Relaxed structures from a DFT study of a vacancy of S beside a vacancy of S in the same plane in free-standing monolayer GaS

They can include metastable forms and reference structures, such as a clean host or a free molecule. Learned potentials proposed many of the starting structures, and made any amorphous part.

A slab (Ga72S70, charge +2), relaxed in r2SCAN+rVV10:
142
Lattice="21.4627 0 0 -10.7314 18.5873 0 0 0 21" pbc="T T F"
S 0.016 2.03 8.037
S 3.607 2.05 8.273
S 17.901 2.037 8.282
S 14.323 2.06 8.349
S -1.799 5.138 8.25
S 1.804 5.159 8.272
S 5.371 5.163 8.342
S 16.071 5.153 8.301
S -3.587 8.293 8.301
S 0.001 8.309 8.27
S 3.58 8.256 8.346
S -5.373 11.364 8.344
S -1.791 11.38 8.33
S 1.792 11.367 8.346
S -7.153 14.447 8.327
S 7.144 14.433 8.34
S 10.727 14.425 8.315
S -3.574 14.459 8.341
S 0.004 14.464 8.349
S -8.935 17.529 8.3
S -5.346 17.541 8.303
S 5.353 17.537 8.316
S 8.911 17.51 8.27
S -1.779 17.558 8.35
S 7.164 2.066 8.351
S 10.743 2.068 8.371
S 8.943 5.157 8.373
S 12.517 5.157 8.368
S 7.152 8.25 8.366
S 10.725 8.248 8.368
S 14.297 8.257 8.353
S 5.362 11.345 8.358
S 8.936 11.338 8.356
S 12.516 11.344 8.351
S 3.576 14.451 8.354
S 1.791 17.555 8.353
Ga 21.433 0.014 9.21
Ga 1.743 3.025 9.197
Ga -0.016 6.216 9.194
Ga 17.878 6.198 9.236
Ga -1.714 3.03 9.253
Ga 5.372 3.091 9.399
Ga 8.951 3.091 9.444
Ga 12.535 3.088 9.44
Ga 16.128 3.077 9.372
Ga 3.59 6.192 9.393
Ga 7.16 6.191 9.44
Ga 10.727 6.19 9.449
Ga 14.292 6.197 9.418
Ga -1.791 9.324 9.368
Ga 1.802 9.311 9.396
Ga 5.374 9.291 9.436
Ga 8.939 9.284 9.444
Ga 12.503 9.291 9.436
Ga 16.07 9.311 9.406
Ga -3.584 12.406 9.415
Ga 0.003 12.408 9.418
Ga 3.585 12.395 9.431
Ga 7.153 12.376 9.431
Ga 10.723 12.372 9.42
Ga 14.294 12.394 9.419
Ga -5.367 15.488 9.405
Ga -1.786 15.495 9.424
Ga 1.792 15.493 9.431
Ga 5.366 15.482 9.418
Ga 8.943 15.452 9.388
Ga 12.508 15.457 9.384
Ga 7.141 18.55 9.374
Ga -7.13 18.566 9.352
Ga -3.574 18.579 9.414
Ga 0.006 18.584 9.436
Ga 3.583 18.572 9.42
Ga -1.211 2.404 11.598
Ga 0.276 6.391 11.61
Ga 21.418 0.032 11.715
Ga 1.641 3.019 11.664
Ga 17.574 6.397 11.656
Ga 3.57 0.002 11.782
Ga 5.319 3.091 11.837
Ga 16.251 3.084 11.803
Ga 3.584 6.179 11.841
Ga -1.793 9.318 11.805
Ga 1.816 9.323 11.844
Ga -5.38 15.502 11.846
Ga 8.956 15.459 11.828
Ga 12.489 15.48 11.82
Ga 7.182 18.563 11.819
Ga 10.741 0.001 11.875
Ga 14.34 0.002 11.859
Ga 8.941 3.089 11.884
Ga 12.573 3.086 11.879
Ga 7.148 6.187 11.882
Ga 10.727 6.188 11.89
Ga 14.283 6.2 11.867
Ga 5.37 9.284 11.877
Ga 8.937 9.283 11.885
Ga 12.501 9.293 11.877
Ga 16.047 9.338 11.853
Ga -3.584 12.409 11.854
Ga -0.001 12.407 11.857
Ga 3.588 12.399 11.87
Ga 7.155 12.381 11.871
Ga 10.725 12.376 11.862
Ga 14.284 12.41 11.861
Ga -1.79 15.499 11.864
Ga 1.797 15.5 11.871
Ga 5.38 15.496 11.86
Ga -3.59 18.584 11.854
S 3.413 2.08 12.83
S 18.19 2.112 12.773
S 1.639 5.06 12.832
S -9.018 17.632 12.806
S 7.104 2.065 12.928
S 10.759 2.068 12.948
S 14.439 2.086 12.907
S 5.317 5.139 12.94
S 16.176 5.155 12.917
S -0.025 8.22 12.904
S 3.546 8.226 12.935
S -3.566 8.252 12.911
S 14.313 8.256 12.947
S -1.793 11.343 12.919
S -5.373 11.373 12.938
S 1.78 11.352 12.938
S 12.518 11.358 12.946
S -7.18 14.489 12.923
S -3.592 14.467 12.93
S 0 14.461 12.941
S 3.59 14.464 12.942
S 7.168 14.462 12.93
S 10.732 14.453 12.926
S -5.409 17.575 12.916
S -1.798 17.564 12.939
S 1.815 17.57 12.944
S 5.411 17.577 12.935
S 8.99 17.562 12.874
S 8.932 5.153 12.962
S 12.544 5.154 12.96
S 7.141 8.245 12.961
S 10.73 8.252 12.963
S 5.36 11.347 12.951
S 8.941 11.352 12.951

A slab (Ga72S70, net moment 2 μB), relaxed in r2SCAN+rVV10:
142
Lattice="21.4627 0 0 -10.7314 18.5873 0 0 0 21" pbc="T T F"
S 0.045 1.984 8.053
S -1.78 5.082 8.217
S -8.888 17.488 8.167
S 8.896 17.48 8.194
S 17.918 2.022 8.252
S 3.588 2.064 8.258
S 16.118 5.14 8.333
S 1.771 5.161 8.284
S 5.348 5.164 8.349
S 3.563 8.247 8.331
S 14.324 8.236 8.345
S -3.559 8.271 8.314
S -0.015 8.289 8.297
S 5.349 11.328 8.331
S 8.938 11.316 8.328
S 12.531 11.321 8.326
S -5.356 11.351 8.323
S -1.789 11.395 8.301
S 1.779 11.364 8.324
S -7.14 14.427 8.297
S 3.567 14.449 8.327
S 7.13 14.405 8.293
S 10.733 14.405 8.275
S -3.572 14.473 8.317
S 0.002 14.48 8.329
S 5.356 17.532 8.303
S -5.347 17.557 8.289
S -1.78 17.577 8.336
S 1.793 17.568 8.338
S 7.156 2.081 8.35
S 10.751 2.08 8.372
S 14.344 2.066 8.352
S 8.947 5.159 8.381
S 12.546 5.155 8.378
S 7.148 8.235 8.358
S 10.739 8.231 8.363
Ga 10.743 18.512 9.164
Ga -1.682 2.979 9.299
Ga 1.73 3.032 9.276
Ga -3.511 6.162 9.291
Ga -0.052 6.18 9.27
Ga 8.935 15.447 9.328
Ga 12.518 15.475 9.329
Ga -7.169 18.575 9.314
Ga 7.172 18.555 9.348
Ga 7.148 0.006 9.402
Ga 10.741 0.006 9.426
Ga 5.334 3.087 9.401
Ga 8.946 3.09 9.445
Ga 12.559 3.086 9.445
Ga 16.181 3.054 9.39
Ga 3.539 6.179 9.405
Ga 7.138 6.177 9.44
Ga 14.348 6.178 9.434
Ga -5.357 9.29 9.399
Ga -1.786 9.341 9.383
Ga 1.782 9.298 9.391
Ga 5.351 9.271 9.416
Ga 8.942 9.264 9.425
Ga 12.532 9.269 9.421
Ga -3.577 12.412 9.392
Ga -0.003 12.415 9.395
Ga 3.572 12.387 9.402
Ga 7.145 12.357 9.393
Ga 10.733 12.358 9.382
Ga 14.311 12.379 9.393
Ga -5.372 15.499 9.375
Ga -1.79 15.51 9.402
Ga 1.793 15.503 9.407
Ga 5.369 15.474 9.385
Ga 3.597 18.578 9.409
Ga 10.748 6.175 9.452
Ga 21.334 0.021 11.615
Ga -1.108 2.423 11.638
Ga 1.432 3.101 11.726
Ga -0.278 6.246 11.729
Ga 3.487 0.043 11.751
Ga 7.113 0.023 11.838
Ga 14.357 0.017 11.846
Ga 5.235 3.098 11.836
Ga 16.346 3.085 11.819
Ga -3.303 6.246 11.75
Ga 3.448 6.18 11.842
Ga -5.354 9.305 11.834
Ga 1.768 9.3 11.827
Ga -1.79 9.383 11.819
Ga -7.166 12.408 11.83
Ga -3.59 12.437 11.83
Ga -0.004 12.432 11.834
Ga 3.572 12.394 11.84
Ga 7.144 12.359 11.83
Ga 10.735 12.363 11.819
Ga 8.936 15.439 11.764
Ga -5.403 15.531 11.812
Ga -1.802 15.526 11.84
Ga 1.799 15.52 11.845
Ga 5.382 15.491 11.824
Ga 12.475 15.528 11.768
Ga 7.206 18.581 11.795
Ga 10.739 0.017 11.863
Ga 8.927 3.093 11.882
Ga 12.607 3.093 11.881
Ga 7.109 6.171 11.879
Ga 10.766 6.172 11.89
Ga 14.432 6.176 11.871
Ga 5.339 9.267 11.854
Ga 8.94 9.263 11.863
Ga 12.541 9.268 11.859
S 3.332 2.109 12.801
S 18.231 2.08 12.797
S 1.526 5.172 12.797
S 16.357 5.176 12.841
S 8.963 17.489 12.825
S -9.067 17.638 12.777
S 7.074 2.084 12.911
S 10.764 2.081 12.935
S 14.471 2.093 12.895
S 5.259 5.155 12.917
S 8.934 5.159 12.947
S 12.609 5.161 12.944
S 3.525 8.246 12.917
S 7.132 8.244 12.936
S 10.746 8.247 12.942
S 14.355 8.248 12.93
S -3.531 8.275 12.87
S -0.051 8.271 12.866
S 5.35 11.34 12.914
S 8.943 11.341 12.908
S 12.527 11.347 12.909
S -5.366 11.38 12.903
S -1.799 11.421 12.916
S 1.77 11.368 12.906
S 7.158 14.428 12.884
S 10.729 14.442 12.856
S -7.197 14.497 12.87
S -3.61 14.504 12.898
S -0.003 14.495 12.91
S 3.586 14.466 12.906
S -5.452 17.606 12.868
S -1.813 17.588 12.917
S 1.816 17.585 12.923
S 5.413 17.562 12.896

A slab (Ga72S70), relaxed in r2SCAN+rVV10:
142
Lattice="21.4627 0 0 -10.7314 18.5873 0 0 0 21" pbc="T T F"
S 0.02 2.03 8.032
S -1.792 5.167 8.164
S 17.9 2.034 8.259
S 3.596 2.059 8.28
S 14.332 2.07 8.345
S 1.755 5.171 8.279
S 16.122 5.166 8.298
S -3.564 8.282 8.289
S -0.013 8.287 8.273
S -5.362 11.368 8.337
S -1.785 11.399 8.308
S 1.789 11.364 8.342
S 7.15 14.424 8.349
S 10.734 14.42 8.326
S -7.149 14.452 8.333
S -3.571 14.478 8.335
S 0.01 14.481 8.342
S -8.933 17.534 8.297
S 5.359 17.535 8.315
S 8.923 17.508 8.269
S -5.346 17.556 8.307
S 7.161 2.08 8.36
S 10.747 2.082 8.376
S 5.346 5.17 8.376
S 8.945 5.166 8.399
S 12.542 5.167 8.389
S 3.563 8.239 8.361
S 7.147 8.244 8.39
S 10.735 8.244 8.388
S 14.319 8.248 8.354
S 5.359 11.332 8.373
S 8.94 11.329 8.374
S 12.526 11.336 8.362
S 3.58 14.449 8.353
S -1.776 17.576 8.35
S 1.798 17.568 8.351
Ga -0.024 0.04 9.223
Ga -1.72 3.115 9.179
Ga 1.725 3.059 9.215
Ga 7.157 0.006 9.416
Ga 10.745 0.011 9.434
Ga 14.327 0.004 9.414
Ga 5.352 3.096 9.413
Ga 12.553 3.097 9.446
Ga 16.15 3.107 9.368
Ga -3.533 6.199 9.376
Ga -0.058 6.212 9.371
Ga 3.513 6.168 9.423
Ga 14.368 6.182 9.431
Ga -5.338 9.29 9.397
Ga -1.785 9.323 9.372
Ga 1.754 9.284 9.397
Ga 12.539 9.272 9.443
Ga -7.146 12.387 9.419
Ga -3.569 12.407 9.402
Ga -0.001 12.408 9.406
Ga 3.569 12.383 9.431
Ga 7.148 12.364 9.44
Ga 10.736 12.364 9.429
Ga -5.362 15.5 9.402
Ga -1.782 15.506 9.416
Ga 1.797 15.502 9.423
Ga 5.368 15.482 9.416
Ga 8.95 15.46 9.391
Ga 12.515 15.472 9.386
Ga -7.139 18.585 9.356
Ga 7.154 18.57 9.359
Ga 8.951 3.096 9.455
Ga 7.139 6.183 9.465
Ga 10.75 6.184 9.468
Ga 5.342 9.266 9.45
Ga 8.942 9.269 9.46
Ga -1.279 2.55 11.557
Ga -0.034 0.127 11.707
Ga 1.569 3.04 11.674
Ga 3.559 0.025 11.785
Ga 5.285 3.103 11.847
Ga 16.291 3.129 11.798
Ga -3.146 6.148 11.814
Ga -0.486 6.118 11.796
Ga 1.722 9.249 11.832
Ga -5.318 9.274 11.832
Ga -1.786 9.34 11.815
Ga -3.574 12.415 11.84
Ga 0 12.412 11.844
Ga -5.377 15.517 11.84
Ga 8.968 15.476 11.827
Ga 12.493 15.502 11.82
Ga 7.197 18.576 11.799
Ga 7.14 0.016 11.855
Ga 10.752 0.019 11.872
Ga 14.358 0.027 11.851
Ga 8.942 3.098 11.893
Ga 12.602 3.103 11.882
Ga 3.387 6.126 11.863
Ga 7.107 6.174 11.903
Ga 10.774 6.178 11.906
Ga 14.476 6.172 11.871
Ga 5.32 9.246 11.888
Ga 8.94 9.264 11.898
Ga 12.554 9.263 11.881
Ga -7.147 12.397 11.857
Ga 3.563 12.378 11.867
Ga 7.149 12.368 11.878
Ga 10.74 12.366 11.868
Ga -1.785 15.513 11.854
Ga 1.806 15.512 11.861
Ga 5.382 15.495 11.854
S 3.387 2.092 12.827
S 18.193 2.101 12.767
S 1.45 5.052 12.802
S -9.024 17.649 12.805
S 7.098 2.078 12.93
S 10.771 2.083 12.946
S 14.462 2.099 12.899
S 5.249 5.147 12.929
S 12.625 5.167 12.94
S 16.376 5.17 12.862
S -3.522 8.242 12.866
S -0.068 8.206 12.864
S 3.493 8.202 12.927
S 14.371 8.243 12.933
S 1.765 11.336 12.914
S 5.346 11.333 12.944
S 12.539 11.347 12.938
S -5.35 11.362 12.91
S -1.788 11.393 12.917
S -7.174 14.493 12.911
S -3.588 14.487 12.915
S 0.009 14.482 12.924
S 3.591 14.462 12.929
S 7.175 14.462 12.922
S 10.74 14.453 12.921
S -5.409 17.59 12.909
S -1.792 17.581 12.929
S 1.829 17.585 12.931
S 5.422 17.578 12.917
S 9.009 17.584 12.853
S 8.938 5.16 12.962
S 7.127 8.241 12.968
S 10.752 8.249 12.966
S 8.946 11.345 12.952

A slab (Ga72S70), relaxed in r2SCAN+rVV10:
142
Lattice="21.4627 0 0 -10.7314 18.5873 0 0 0 21" pbc="T T F"
S 0.019 2.034 8.033
S -1.793 5.167 8.159
S 17.895 2.034 8.259
S 3.591 2.059 8.28
S 14.328 2.068 8.349
S 1.754 5.171 8.275
S 16.118 5.164 8.301
S -3.568 8.281 8.291
S -0.016 8.285 8.275
S -5.365 11.367 8.34
S -1.789 11.398 8.311
S 1.785 11.364 8.344
S 10.73 14.42 8.329
S -7.153 14.452 8.335
S -3.574 14.477 8.339
S 0.006 14.48 8.346
S -8.937 17.535 8.303
S 5.357 17.536 8.321
S 8.921 17.51 8.274
S -5.35 17.556 8.31
S 7.157 2.078 8.362
S 10.744 2.08 8.379
S 5.344 5.17 8.373
S 8.942 5.165 8.399
S 12.539 5.165 8.39
S 3.561 8.241 8.358
S 7.145 8.244 8.389
S 10.732 8.244 8.389
S 14.315 8.248 8.355
S 5.356 11.334 8.374
S 8.937 11.329 8.375
S 12.523 11.337 8.364
S 3.576 14.45 8.357
S 7.147 14.426 8.353
S -1.779 17.575 8.354
S 1.795 17.567 8.356
Ga -0.027 0.046 9.223
Ga -1.724 3.115 9.177
Ga 1.724 3.063 9.224
Ga 3.59 0 9.359
Ga 7.154 0.006 9.419
Ga 10.742 0.01 9.439
Ga 14.323 0.004 9.419
Ga 5.347 3.096 9.412
Ga 12.549 3.096 9.449
Ga 16.146 3.105 9.371
Ga -3.533 6.197 9.372
Ga -0.06 6.209 9.369
Ga 3.512 6.168 9.42
Ga 14.363 6.182 9.432
Ga -5.342 9.288 9.399
Ga -1.788 9.322 9.374
Ga 1.752 9.283 9.397
Ga 5.34 9.267 9.449
Ga 12.536 9.271 9.444
Ga -7.149 12.387 9.422
Ga -3.572 12.406 9.406
Ga -0.005 12.407 9.409
Ga 3.566 12.383 9.433
Ga 7.145 12.365 9.442
Ga 10.733 12.363 9.431
Ga -5.366 15.5 9.405
Ga -1.785 15.505 9.421
Ga 1.794 15.501 9.428
Ga 5.364 15.483 9.42
Ga 8.947 15.461 9.394
Ga 12.512 15.471 9.39
Ga 7.152 18.573 9.362
Ga 8.947 3.096 9.456
Ga 7.136 6.182 9.463
Ga 10.746 6.183 9.469
Ga 8.938 9.269 9.46
Ga -1.283 2.577 11.563
Ga -0.035 0.125 11.706
Ga 1.552 3.036 11.681
Ga 3.556 0.026 11.787
Ga 5.279 3.102 11.847
Ga 16.287 3.127 11.801
Ga -3.15 6.139 11.81
Ga -0.482 6.104 11.797
Ga 1.719 9.246 11.832
Ga -5.32 9.27 11.835
Ga -1.789 9.337 11.817
Ga -3.577 12.413 11.844
Ga -0.003 12.409 11.848
Ga -5.38 15.516 11.844
Ga 8.966 15.478 11.831
Ga 12.492 15.498 11.824
Ga 7.194 18.582 11.803
Ga 7.136 0.015 11.858
Ga 10.748 0.018 11.876
Ga 14.355 0.026 11.856
Ga 8.937 3.097 11.894
Ga 12.597 3.103 11.885
Ga 3.388 6.127 11.86
Ga 7.104 6.173 11.901
Ga 10.77 6.177 11.907
Ga 14.469 6.172 11.873
Ga 5.317 9.246 11.887
Ga 8.936 9.263 11.898
Ga 12.551 9.262 11.882
Ga -7.149 12.395 11.86
Ga 3.559 12.377 11.869
Ga 7.146 12.369 11.879
Ga 10.737 12.365 11.87
Ga -1.789 15.512 11.859
Ga 1.802 15.511 11.866
Ga 5.378 15.495 11.859
S 3.381 2.092 12.827
S 18.191 2.106 12.772
S 1.456 5.054 12.803
S -9.026 17.646 12.805
S 7.092 2.078 12.93
S 10.767 2.082 12.949
S 14.458 2.099 12.902
S 5.247 5.147 12.928
S 12.62 5.166 12.943
S 16.371 5.169 12.861
S -3.523 8.234 12.866
S -0.071 8.199 12.862
S 3.492 8.202 12.926
S 14.367 8.242 12.935
S 1.761 11.332 12.915
S 5.344 11.333 12.945
S 12.535 11.345 12.94
S -5.353 11.358 12.912
S -1.791 11.389 12.919
S -7.176 14.49 12.915
S -3.592 14.485 12.919
S 0.005 14.479 12.929
S 3.587 14.461 12.933
S 7.172 14.463 12.925
S 10.736 14.451 12.924
S -5.413 17.589 12.912
S -1.795 17.58 12.934
S 1.825 17.584 12.936
S 5.42 17.579 12.921
S 9.007 17.588 12.854
S 8.934 5.16 12.963
S 7.124 8.24 12.967
S 10.748 8.249 12.966
S 8.942 11.344 12.953

A slab (Ga72S70, charge +1, net moment 1 μB), relaxed in r2SCAN+rVV10:
142
Lattice="21.4627 0 0 -10.7314 18.5873 0 0 0 21" pbc="T T F"
S 0.019 2.022 8.025
S -1.795 5.138 8.172
S 17.897 2.025 8.258
S 3.6 2.053 8.277
S 14.323 2.063 8.346
S 1.776 5.161 8.296
S 16.095 5.155 8.318
S -3.574 8.293 8.317
S -0.011 8.302 8.297
S -5.367 11.367 8.348
S -1.79 11.398 8.322
S -7.151 14.447 8.338
S 10.73 14.417 8.327
S -3.574 14.472 8.348
S -8.931 17.526 8.301
S -5.347 17.55 8.313
S 5.353 17.531 8.319
S 8.917 17.5 8.267
S 7.159 2.075 8.365
S 10.743 2.077 8.382
S 5.353 5.167 8.368
S 8.941 5.163 8.399
S 12.529 5.162 8.384
S 3.568 8.247 8.361
S 7.147 8.245 8.39
S 10.729 8.244 8.39
S 14.307 8.253 8.359
S 5.357 11.336 8.376
S 8.936 11.329 8.375
S 12.521 11.338 8.366
S 1.787 11.366 8.351
S 3.575 14.448 8.361
S 7.145 14.423 8.351
S 0.005 14.476 8.355
S -1.779 17.57 8.358
S 1.792 17.563 8.358
Ga 21.436 0.02 9.209
Ga 1.731 3.027 9.214
Ga -1.72 3.061 9.202
Ga -3.543 6.188 9.271
Ga -0.053 6.203 9.256
Ga 7.155 0.001 9.424
Ga 10.74 0.006 9.444
Ga 5.356 3.093 9.414
Ga 12.544 3.093 9.45
Ga 16.139 3.074 9.372
Ga 3.552 6.182 9.423
Ga 14.324 6.193 9.436
Ga -1.79 9.345 9.391
Ga 1.784 9.303 9.412
Ga 12.52 9.279 9.45
Ga 16.088 9.305 9.415
Ga -3.578 12.41 9.419
Ga -0.001 12.412 9.422
Ga 3.574 12.388 9.44
Ga 7.148 12.366 9.444
Ga 10.728 12.364 9.434
Ga 14.305 12.389 9.429
Ga -5.367 15.496 9.412
Ga -1.785 15.504 9.43
Ga 1.794 15.499 9.435
Ga 5.366 15.478 9.422
Ga 8.945 15.45 9.393
Ga 12.512 15.461 9.392
Ga -7.136 18.577 9.36
Ga 3.588 18.582 9.42
Ga 7.149 18.553 9.363
Ga 8.948 3.094 9.46
Ga 7.144 6.185 9.465
Ga 10.738 6.185 9.471
Ga 5.355 9.276 9.454
Ga 8.938 9.273 9.464
Ga -1.239 2.475 11.565
Ga 21.422 0.066 11.702
Ga 1.58 3.025 11.671
Ga -3.379 6.245 11.73
Ga -0.266 6.216 11.709
Ga 3.559 0.02 11.789
Ga 16.282 3.102 11.798
Ga 1.765 9.283 11.847
Ga -1.791 9.357 11.827
Ga 8.961 15.463 11.831
Ga 12.49 15.488 11.826
Ga 7.193 18.568 11.806
Ga 7.137 0.011 11.863
Ga 10.747 0.015 11.881
Ga 14.351 0.021 11.859
Ga 5.29 3.1 11.851
Ga 8.938 3.095 11.898
Ga 12.592 3.099 11.888
Ga 3.459 6.151 11.862
Ga 7.117 6.177 11.905
Ga 10.756 6.18 11.911
Ga 14.398 6.188 11.875
Ga -5.367 9.304 11.851
Ga 5.338 9.261 11.894
Ga 8.936 9.27 11.903
Ga 12.53 9.275 11.889
Ga -7.161 12.402 11.869
Ga -3.582 12.419 11.858
Ga 0 12.417 11.861
Ga 3.571 12.388 11.878
Ga 7.149 12.371 11.883
Ga 10.731 12.367 11.873
Ga -5.383 15.515 11.851
Ga -1.789 15.513 11.868
Ga 1.803 15.512 11.873
Ga 5.38 15.495 11.862
S 3.382 2.092 12.832
S 18.203 2.106 12.764
S 1.493 5.066 12.776
S 16.323 5.173 12.844
S -9.025 17.639 12.808
S 7.094 2.076 12.936
S 14.459 2.099 12.906
S 5.265 5.144 12.944
S -0.056 8.216 12.867
S 3.51 8.211 12.941
S 14.347 8.247 12.949
S -3.538 8.251 12.873
S 1.768 11.345 12.936
S -5.361 11.368 12.934
S -1.792 11.389 12.936
S -7.178 14.491 12.925
S -3.593 14.486 12.93
S 0.005 14.48 12.94
S 3.59 14.465 12.942
S 7.17 14.461 12.931
S 10.734 14.451 12.929
S -5.415 17.589 12.919
S -1.796 17.579 12.943
S 1.825 17.584 12.943
S 5.419 17.58 12.926
S 8.999 17.571 12.863
S 10.767 2.08 12.953
S 8.933 5.157 12.971
S 12.598 5.162 12.959
S 7.129 8.241 12.975
S 10.741 8.249 12.974
S 5.349 11.338 12.956
S 8.941 11.346 12.96
S 12.528 11.35 12.95

A slab (Ga72S70, charge +1, net moment 1 μB), relaxed in r2SCAN+rVV10:
142
Lattice="21.4627 0 0 -10.7314 18.5873 0 0 0 21" pbc="T T F"
S 0.022 2.023 8.024
S -1.792 5.138 8.171
S 17.899 2.025 8.255
S 3.601 2.054 8.275
S 14.326 2.064 8.347
S 1.777 5.161 8.297
S 16.099 5.155 8.321
S -3.571 8.292 8.319
S -0.009 8.301 8.299
S -5.364 11.366 8.347
S -1.787 11.398 8.321
S -7.148 14.447 8.335
S 7.147 14.423 8.349
S 10.733 14.416 8.324
S -3.571 14.472 8.346
S -8.929 17.526 8.3
S 5.355 17.531 8.318
S 8.919 17.5 8.267
S -5.345 17.55 8.311
S 7.161 2.076 8.366
S 10.746 2.078 8.383
S 5.355 5.167 8.37
S 8.944 5.163 8.4
S 12.533 5.162 8.385
S 3.57 8.246 8.363
S 7.149 8.244 8.391
S 10.731 8.244 8.39
S 14.31 8.252 8.359
S 5.359 11.335 8.376
S 8.938 11.328 8.374
S 12.524 11.337 8.365
S 1.789 11.365 8.352
S 3.577 14.448 8.36
S 0.008 14.476 8.354
S -1.777 17.571 8.357
S 1.795 17.563 8.357
Ga 21.438 0.021 9.206
Ga 1.733 3.027 9.216
Ga -1.718 3.06 9.2
Ga -3.538 6.187 9.273
Ga -0.052 6.202 9.259
Ga 7.158 0.001 9.423
Ga 10.743 0.006 9.443
Ga 5.357 3.093 9.415
Ga 16.144 3.073 9.373
Ga 3.552 6.181 9.426
Ga 14.327 6.193 9.438
Ga -5.372 9.304 9.415
Ga -1.787 9.345 9.392
Ga 1.786 9.302 9.413
Ga 12.523 9.279 9.449
Ga -7.155 12.389 9.427
Ga -3.575 12.41 9.417
Ga 0.002 12.412 9.421
Ga 3.576 12.388 9.44
Ga 7.15 12.366 9.443
Ga 10.731 12.363 9.432
Ga 8.948 15.449 9.391
Ga -5.365 15.496 9.41
Ga -1.783 15.505 9.428
Ga 1.797 15.5 9.434
Ga 5.368 15.478 9.421
Ga 12.514 15.46 9.389
Ga -7.134 18.578 9.358
Ga 3.59 18.582 9.42
Ga 7.15 18.554 9.362
Ga 8.951 3.094 9.461
Ga 12.547 3.094 9.451
Ga 7.146 6.185 9.467
Ga 10.741 6.185 9.471
Ga 5.357 9.275 9.455
Ga 8.941 9.272 9.464
Ga -1.241 2.481 11.564
Ga -0.039 0.067 11.699
Ga 1.58 3.025 11.672
Ga -3.368 6.244 11.733
Ga -0.272 6.214 11.712
Ga 3.561 0.02 11.787
Ga 16.286 3.102 11.799
Ga 1.765 9.282 11.849
Ga -1.788 9.359 11.828
Ga -5.38 15.515 11.848
Ga 8.964 15.462 11.829
Ga 12.493 15.486 11.823
Ga 7.194 18.568 11.804
Ga 7.139 0.011 11.862
Ga 10.749 0.015 11.88
Ga 14.354 0.021 11.858
Ga 5.291 3.1 11.852
Ga 8.941 3.095 11.899
Ga 12.595 3.099 11.889
Ga 3.459 6.151 11.865
Ga 7.119 6.178 11.907
Ga 10.759 6.18 11.911
Ga 14.403 6.188 11.877
Ga -5.363 9.303 11.851
Ga 5.34 9.261 11.895
Ga 8.938 9.269 11.902
Ga 12.533 9.274 11.889
Ga -7.159 12.402 11.867
Ga -3.58 12.42 11.856
Ga 0.003 12.418 11.861
Ga 3.573 12.387 11.878
Ga 7.152 12.371 11.882
Ga 10.734 12.366 11.871
Ga -1.787 15.513 11.866
Ga 1.805 15.512 11.872
Ga 5.383 15.494 11.861
S 3.383 2.091 12.832
S 18.205 2.104 12.766
S 1.492 5.065 12.778
S 16.329 5.173 12.844
S -9.023 17.638 12.804
S 7.096 2.075 12.935
S 14.462 2.099 12.906
S 5.267 5.144 12.945
S -0.056 8.216 12.87
S 3.512 8.211 12.943
S -3.535 8.251 12.874
S 1.77 11.345 12.936
S -5.358 11.369 12.932
S -1.79 11.391 12.936
S 12.531 11.35 12.948
S -7.176 14.491 12.922
S -3.591 14.486 12.928
S 0.008 14.481 12.939
S 3.592 14.465 12.941
S 7.173 14.46 12.93
S 10.737 14.45 12.927
S -5.413 17.589 12.917
S -1.794 17.579 12.941
S 1.827 17.584 12.942
S 5.421 17.579 12.925
S 9.002 17.57 12.86
S 10.77 2.08 12.953
S 8.936 5.157 12.972
S 12.601 5.162 12.959
S 7.132 8.241 12.976
S 10.744 8.249 12.974
S 14.35 8.248 12.95
S 5.352 11.338 12.955
S 8.944 11.346 12.959
